Relaxed crystal structures

CaNi2Zn2 (I4/mmm), relaxed in r2SCAN:
{"group": "I4/mmm", "cell": {"a": 4.009, "c": 10.053}, "sites": [["Ca", "2a", 0, 0, 0], ["Zn", "4d", 0, 0.5, 0.25], ["Ni", "4e", 0, 0, 0.3869]]}

CaNi2Zn2 (I4/mmm), relaxed in PBEsol:
{"group": "I4/mmm", "cell": {"a": 3.965, "c": 10.096}, "sites": [["Ca", "2a", 0, 0, 0], ["Zn", "4d", 0, 0.5, 0.25], ["Ni", "4e", 0, 0, 0.3878]]}

Ca3Ni2 (I4/mmm), relaxed in r2SCAN:
{"group": "I4/mmm", "cell": {"a": 3.487, "c": 22.027}, "sites": [["Ca", "2a", 0, 0, 0], ["Ni", "4d", 0, 0.5, 0.25], ["Ca", "4e", 0, 0, 0.3539]]}

KNi2As2 (I4/mmm), relaxed in PBEsol:
{"group": "I4/mmm", "cell": {"a": 3.972, "c": 12.192}, "sites": [["K", "2a", 0, 0, 0], ["Ni", "4d", 0, 0.5, 0.25], ["As", "4e", 0, 0, 0.3464]]}
